Relaxed structures from a DFT study of C on Al's site next to Ca on Al's site in Al2O3 (R-3c)

They can include metastable forms, forms that only their symmetry keeps from distorting, and reference structures, such as a clean host or a free molecule. Many lattices were held, and may come from another functional. Learned potentials proposed many of the starting structures, and made any amorphous part.

A supercell with the defect (30 Al, 1 C, 1 Ca and 48 O atoms, charge -2), relaxed in r2SCAN:
80
Lattice="4.7596 8.2438 0 9.5191 0 0 4.7596 -2.7479 -8.6642" pbc="T T T"
Al 14.438 -0.038 -8.5
Al 9.506 0.036 -8.417
Al 16.661 4.147 -8.412
C 12.275 1.268 -8.145
Ca 11.907 4.031 -8.075
O 12.685 0.018 -7.685
O 5.685 -1.396 -7.582
O 10.476 -1.323 -7.566
O 7.858 -0.05 -7.591
O 15.09 1.446 -7.619
O 10.099 1.534 -7.628
O 12.918 2.242 -7.552
O 7.936 2.757 -7.601
O 14.94 3.966 -7.613
O 17.334 5.696 -7.571
O 9.921 4.029 -7.533
O 12.765 5.848 -7.542
Al 7.17 1.39 -6.727
Al 9.448 5.517 -6.695
Al 14.315 5.507 -6.715
Al 7.173 -1.342 -6.262
Al 9.576 2.711 -6.255
Al 11.838 -1.297 -6.194
Al 14.277 2.6 -6.198
O 13.498 4.182 -5.543
O 10.977 5.503 -5.454
O 4.008 -1.472 -5.43
O 8.802 -1.488 -5.364
O 6.43 0.1 -5.404
O 8.591 1.377 -5.4
O 6.417 2.622 -5.396
O 11.143 2.723 -5.382
O 8.75 4.24 -5.35
O 15.721 5.477 -5.415
O 11.134 0.047 -5.321
O 13.48 1.34 -5.268
Al 11.893 4.122 -4.59
Al 4.779 -0.028 -4.528
Al 9.533 0.007 -4.546
Al 7.123 4.11 -4.487
Al 11.914 1.371 -4.309
Al 7.146 1.37 -4.084
Al 9.486 5.471 -4.075
Al 14.297 5.514 -4.069
O 10.241 1.274 -3.28
O 12.629 2.853 -3.28
O 5.636 4.086 -3.305
O 12.64 5.378 -3.288
O 10.28 6.95 -3.279
O 3.319 -0.033 -3.23
O 8.058 0.005 -3.235
O 5.535 1.216 -3.205
O 7.858 2.846 -3.216
O 10.459 4.14 -3.249
O 7.849 5.375 -3.215
O 14.986 6.984 -3.221
Al 9.538 2.737 -2.479
Al 4.755 2.718 -2.44
Al 11.921 6.858 -2.419
Al 7.126 6.871 -2.331
Al 11.93 4.083 -1.979
Al 4.741 -0.027 -1.937
Al 9.55 0.009 -1.931
Al 7.145 4.128 -1.69
O 8.968 4.002 -1.17
O 6.268 5.616 -1.195
O 6.393 -0.142 -1.068
O 1.656 -0.05 -1.135
O 4.05 1.474 -1.094
O 8.796 1.492 -1.079
O 6.179 2.665 -1.132
O 11.037 2.707 -1.115
O 4.018 3.994 -1.133
O 11.241 5.594 -1.139
O 8.684 6.788 -1.141
O 13.329 6.902 -1.09
Al 2.437 1.337 -0.261
Al 7.116 1.344 -0.272
Al 9.66 5.487 -0.326
Al 4.694 5.497 -0.237

A supercell with the defect (30 Al, 1 C, 1 Ca and 48 O atoms, charge -2), relaxed in HSE06:
80
Lattice="4.7596 8.2438 0 9.5191 0 0 4.7596 -2.7479 -8.6642" pbc="T T T"
Al 14.446 -0.037 -8.504
Al 9.505 0.039 -8.412
Al 16.661 4.15 -8.41
C 12.294 1.264 -8.149
Ca 11.904 4.031 -8.089
O 12.686 0.036 -7.696
O 5.684 -1.395 -7.583
O 10.478 -1.322 -7.563
O 7.856 -0.051 -7.591
O 15.089 1.449 -7.62
O 10.092 1.539 -7.631
O 12.914 2.242 -7.557
O 7.931 2.761 -7.602
O 14.939 3.966 -7.614
O 17.332 5.702 -7.569
O 9.922 4.029 -7.529
O 12.762 5.846 -7.541
Al 7.17 1.391 -6.729
Al 9.447 5.517 -6.694
Al 14.311 5.506 -6.715
Al 7.172 -1.342 -6.261
Al 9.578 2.709 -6.256
Al 11.83 -1.308 -6.182
Al 14.278 2.599 -6.196
O 13.496 4.179 -5.545
O 10.974 5.504 -5.452
O 4.005 -1.47 -5.432
O 8.802 -1.49 -5.364
O 6.43 0.1 -5.404
O 8.59 1.376 -5.401
O 6.416 2.621 -5.396
O 11.14 2.721 -5.377
O 15.717 5.473 -5.412
O 11.134 0.044 -5.318
O 13.48 1.34 -5.267
O 8.748 4.242 -5.348
Al 11.891 4.122 -4.592
Al 4.779 -0.028 -4.528
Al 9.532 0.006 -4.546
Al 7.123 4.107 -4.481
Al 11.914 1.371 -4.308
Al 7.145 1.369 -4.084
Al 9.485 5.471 -4.073
Al 14.296 5.513 -4.066
O 10.239 1.273 -3.279
O 12.629 2.852 -3.28
O 5.634 4.085 -3.304
O 12.64 5.378 -3.288
O 10.28 6.95 -3.28
O 3.32 -0.033 -3.229
O 8.057 0.005 -3.235
O 5.535 1.216 -3.204
O 7.857 2.845 -3.216
O 10.46 4.14 -3.249
O 7.848 5.375 -3.215
O 14.984 6.984 -3.22
Al 9.536 2.738 -2.484
Al 4.755 2.718 -2.441
Al 11.922 6.858 -2.42
Al 7.125 6.87 -2.336
Al 11.931 4.081 -1.98
Al 4.74 -0.027 -1.937
Al 9.55 0.011 -1.929
Al 7.144 4.129 -1.673
O 8.972 4.003 -1.172
O 6.265 5.618 -1.196
O 6.392 -0.142 -1.066
O 1.657 -0.049 -1.137
O 4.052 1.474 -1.092
O 8.795 1.493 -1.078
O 6.178 2.665 -1.128
O 11.039 2.706 -1.116
O 4.016 3.992 -1.134
O 11.243 5.594 -1.141
O 8.685 6.787 -1.141
O 13.328 6.904 -1.088
Al 2.44 1.337 -0.263
Al 7.115 1.344 -0.273
Al 9.665 5.489 -0.33
Al 4.688 5.495 -0.235

A supercell with the defect (30 Al, 1 C, 1 Ca and 48 O atoms, charge -2), relaxed in PBEsol:
80
Lattice="4.7596 8.2438 0 9.5191 0 0 4.7596 -2.7479 -8.6642" pbc="T T T"
Al 14.424 -0.033 -8.497
Al 9.508 0.028 -8.42
Al 16.664 4.141 -8.405
C 12.243 1.271 -8.156
Ca 11.908 4.038 -8.088
O 12.656 0.018 -7.685
O 5.683 -1.393 -7.58
O 10.472 -1.33 -7.568
O 7.858 -0.05 -7.592
O 10.144 1.526 -7.63
O 15.081 1.452 -7.615
O 12.897 2.245 -7.561
O 7.956 2.746 -7.597
O 14.938 3.96 -7.605
O 17.333 5.695 -7.568
O 9.929 4.028 -7.54
O 12.762 5.845 -7.545
Al 7.166 1.388 -6.723
Al 9.451 5.515 -6.696
Al 14.316 5.508 -6.715
Al 7.172 -1.343 -6.259
Al 9.58 2.711 -6.253
Al 11.841 -1.292 -6.197
Al 14.274 2.605 -6.199
O 13.502 4.187 -5.536
O 10.975 5.505 -5.451
O 4.01 -1.472 -5.43
O 8.801 -1.491 -5.365
O 6.432 0.104 -5.404
O 8.594 1.375 -5.401
O 6.42 2.624 -5.397
O 11.148 2.722 -5.384
O 8.755 4.238 -5.354
O 15.725 5.478 -5.414
O 11.133 0.053 -5.327
O 13.475 1.34 -5.275
Al 11.893 4.124 -4.589
Al 4.779 -0.026 -4.53
Al 9.533 0.005 -4.548
Al 7.126 4.112 -4.485
Al 11.913 1.371 -4.304
Al 7.147 1.373 -4.08
Al 9.487 5.474 -4.072
Al 14.297 5.51 -4.068
O 10.245 1.273 -3.28
O 12.628 2.852 -3.279
O 5.639 4.085 -3.3
O 12.64 5.378 -3.282
O 10.279 6.951 -3.276
O 3.316 -0.029 -3.232
O 8.06 0.007 -3.233
O 5.534 1.213 -3.206
O 7.857 2.848 -3.213
O 10.463 4.143 -3.248
O 7.85 5.375 -3.214
O 14.984 6.986 -3.222
Al 9.541 2.738 -2.482
Al 4.755 2.716 -2.445
Al 11.921 6.86 -2.417
Al 7.126 6.871 -2.338
Al 11.93 4.083 -1.972
Al 4.739 -0.027 -1.934
Al 9.55 0.01 -1.927
Al 7.146 4.126 -1.669
O 8.975 4.001 -1.173
O 6.265 5.627 -1.199
O 1.657 -0.052 -1.131
O 6.391 -0.148 -1.065
O 4.048 1.475 -1.094
O 8.794 1.494 -1.077
O 6.172 2.654 -1.137
O 11.034 2.707 -1.115
O 4.023 3.992 -1.127
O 11.245 5.594 -1.128
O 8.678 6.788 -1.138
O 13.328 6.903 -1.087
Al 2.432 1.34 -0.261
Al 7.115 1.341 -0.274
Al 9.652 5.485 -0.324
Al 4.701 5.498 -0.242

A supercell with the defect (30 Al, 1 C, 1 Ca and 48 O atoms, charge -2), relaxed in RPBE:
80
Lattice="4.7596 8.2438 0 9.5191 0 0 4.7596 -2.7479 -8.6642" pbc="T T T"
Al 14.423 -0.035 -8.496
Al 9.509 0.029 -8.419
Al 16.664 4.141 -8.405
C 12.241 1.268 -8.15
Ca 11.908 4.039 -8.068
O 12.664 0.009 -7.671
O 5.679 -1.395 -7.581
O 10.47 -1.328 -7.569
O 7.861 -0.045 -7.593
O 15.082 1.448 -7.614
O 10.146 1.523 -7.624
O 12.893 2.244 -7.551
O 7.951 2.746 -7.597
O 14.941 3.964 -7.605
O 17.333 5.688 -7.569
O 9.924 4.032 -7.542
O 12.77 5.847 -7.548
Al 7.166 1.387 -6.722
Al 9.449 5.517 -6.696
Al 14.321 5.509 -6.716
Al 7.174 -1.343 -6.261
Al 9.579 2.712 -6.252
Al 11.843 -1.288 -6.2
Al 14.275 2.604 -6.197
O 13.5 4.184 -5.539
O 10.981 5.504 -5.456
O 4.008 -1.469 -5.43
O 8.8 -1.486 -5.365
O 6.43 0.099 -5.404
O 8.598 1.377 -5.4
O 6.418 2.628 -5.397
O 11.152 2.725 -5.395
O 8.752 4.234 -5.353
O 15.73 5.479 -5.415
O 11.131 0.058 -5.336
O 13.477 1.337 -5.278
Al 11.894 4.124 -4.591
Al 4.779 -0.027 -4.53
Al 9.535 0.006 -4.55
Al 7.125 4.113 -4.484
Al 11.914 1.371 -4.308
Al 7.148 1.373 -4.08
Al 9.485 5.473 -4.073
Al 14.298 5.511 -4.07
O 10.25 1.277 -3.282
O 12.63 2.848 -3.281
O 5.635 4.086 -3.301
O 10.459 4.142 -3.251
O 12.642 5.381 -3.285
O 10.281 6.946 -3.277
O 3.311 -0.029 -3.232
O 8.057 0.007 -3.233
O 5.536 1.215 -3.207
O 7.859 2.845 -3.212
O 7.851 5.379 -3.214
O 14.989 6.983 -3.223
Al 9.541 2.737 -2.482
Al 4.755 2.715 -2.446
Al 11.921 6.86 -2.417
Al 7.126 6.871 -2.333
Al 11.93 4.083 -1.973
Al 4.737 -0.029 -1.934
Al 9.551 0.009 -1.927
Al 7.147 4.125 -1.671
O 8.971 4.006 -1.175
O 6.266 5.621 -1.195
O 1.654 -0.05 -1.129
O 6.388 -0.146 -1.065
O 4.046 1.472 -1.097
O 8.792 1.49 -1.078
O 6.177 2.653 -1.139
O 11.037 2.707 -1.115
O 4.022 3.996 -1.127
O 11.242 5.589 -1.13
O 8.679 6.789 -1.134
O 13.332 6.902 -1.089
Al 2.432 1.34 -0.263
Al 7.115 1.339 -0.273
Al 9.652 5.486 -0.322
Al 4.7 5.496 -0.24
